Relaxed structures from a DFT study of SiF2 adsorbed on a free monolayer of MoS2

They can include metastable forms and reference structures, such as a clean host or a free molecule. Learned potentials proposed many of the starting structures, and made any amorphous part.

A slab (F2Mo16S32Si), relaxed in r2SCAN+rVV10 with the first atom held:
51
Lattice="12.6927 0 0 -6.3464 10.9922 0 0 0 20" pbc="T T F"
S 1.587 0.916 5
S 4.759 0.916 5
S 7.932 0.918 5
S 11.107 0.918 5.001
S -0.002 3.667 5
S 3.173 3.666 5.007
S 6.346 3.666 5
S 9.519 3.666 5
S -1.588 6.413 5
S 1.584 6.415 4.998
S 4.76 6.413 5.002
S 7.932 6.414 5.001
S -3.174 9.161 5
S -0.001 9.162 4.999
S 3.173 9.161 5.001
S 6.346 9.161 5.001
Mo 0.001 1.835 6.556
Mo 3.173 1.824 6.558
Mo 6.345 1.833 6.555
Mo 9.519 1.834 6.556
Mo -1.588 4.582 6.556
Mo 1.578 4.588 6.556
Mo 4.766 4.585 6.559
Mo 7.933 4.582 6.555
Mo -3.174 7.33 6.556
Mo -0.002 7.331 6.554
Mo 3.171 7.329 6.556
Mo 6.346 7.329 6.558
Mo -4.761 10.077 6.556
Mo -1.587 10.077 6.555
Mo 1.585 10.078 6.555
Mo 4.76 10.077 6.556
S 1.583 0.913 8.115
S 4.763 0.912 8.114
S 7.933 0.917 8.111
S 11.106 0.918 8.111
S -0.004 3.666 8.115
S 3.173 3.666 8.09
S 6.351 3.664 8.114
S 9.519 3.666 8.112
S -1.588 6.415 8.111
S 1.581 6.42 8.113
S 4.759 6.416 8.116
S 7.934 6.414 8.113
S -3.173 9.161 8.112
S -0.001 9.162 8.111
S 3.172 9.162 8.111
S 6.346 9.162 8.112
Si 3.583 3.8 10.794
F 3.067 2.281 10.937
F 2.19 4.592 10.95

A slab (F2Mo16S32Si), relaxed in r2SCAN+rVV10 with the first atom held:
51
Lattice="12.6927 0 0 -6.3464 10.9922 0 0 0 20" pbc="T T F"
S 1.587 0.916 5
S 4.76 0.919 5.002
S 7.934 0.918 5.002
S 11.106 0.915 4.998
S 0.001 3.666 5.008
S 3.175 3.667 5.002
S 6.349 3.666 5.002
S 9.521 3.666 5.004
S -1.586 6.414 5
S 1.588 6.413 5.002
S 4.761 6.413 5.001
S 7.933 6.412 5.001
S -3.173 9.162 4.999
S 0.001 9.161 5.001
S 3.173 9.16 5
S 6.348 9.16 5
Mo -0.001 1.822 6.556
Mo 3.172 1.834 6.557
Mo 6.347 1.834 6.557
Mo 9.523 1.832 6.557
Mo -1.592 4.587 6.56
Mo 1.595 4.586 6.56
Mo 4.762 4.581 6.557
Mo 7.934 4.582 6.559
Mo -3.174 7.331 6.554
Mo 0.001 7.329 6.557
Mo 3.175 7.33 6.557
Mo 6.347 7.329 6.556
Mo -4.759 10.077 6.556
Mo -1.586 10.078 6.556
Mo 1.588 10.077 6.556
Mo 4.76 10.075 6.554
S 1.589 0.914 8.115
S 4.76 0.917 8.112
S 7.934 0.917 8.112
S 11.104 0.908 8.113
S 0 3.666 8.091
S 3.18 3.664 8.115
S 6.347 3.666 8.113
S 9.519 3.664 8.118
S -1.589 6.421 8.113
S 1.589 6.418 8.117
S 4.762 6.414 8.113
S 7.933 6.415 8.112
S -3.173 9.161 8.111
S 0 9.162 8.112
S 3.175 9.161 8.112
S 6.346 9.161 8.111
Si -0.289 4.062 10.776
F -0.658 2.505 10.954
F 1.31 3.999 10.954

A slab (F2Mo16S32Si), relaxed in r2SCAN+rVV10 with the first atom held:
51
Lattice="12.6927 0 0 -6.3464 10.9922 0 0 0 20" pbc="T T F"
S 1.587 0.916 5
S 4.763 0.916 4.99
S 7.936 0.916 4.991
S 11.108 0.916 4.994
S 0 3.664 4.993
S 3.176 3.665 4.991
S 6.348 3.665 4.99
S 9.521 3.664 4.991
S -1.585 6.414 4.993
S 1.587 6.412 4.994
S 4.76 6.412 4.99
S 7.936 6.412 4.99
S -3.173 9.161 4.995
S 0.001 9.161 4.994
S 3.175 9.161 4.994
S 6.347 9.161 4.992
Mo 3.185 1.837 6.546
Mo 6.35 1.832 6.545
Mo 9.52 1.833 6.547
Mo -1.586 4.581 6.547
Mo 1.588 4.579 6.549
Mo 4.762 4.581 6.546
Mo 7.935 4.58 6.546
Mo -3.172 7.328 6.548
Mo 0.001 7.329 6.549
Mo 3.175 7.328 6.548
Mo 6.347 7.327 6.544
Mo -1.586 10.079 6.55
Mo 1.588 10.077 6.549
Mo -0.006 1.837 6.552
Mo -4.76 10.068 6.552
Mo 4.762 10.076 6.551
S 1.588 0.915 8.082
S 4.769 0.919 8.105
S 7.934 0.918 8.103
S 11.101 0.917 8.108
S -0.001 3.671 8.106
S 3.178 3.668 8.106
S 6.349 3.665 8.101
S 9.52 3.665 8.103
S -1.586 6.412 8.104
S 1.588 6.412 8.104
S 4.762 6.412 8.102
S 7.933 6.411 8.102
S -3.169 9.157 8.109
S 0.001 9.161 8.104
S 3.174 9.159 8.105
S 6.344 9.152 8.105
Si 1.267 0.56 10.769
F 2.864 0.422 10.928
F 1.098 2.151 10.948
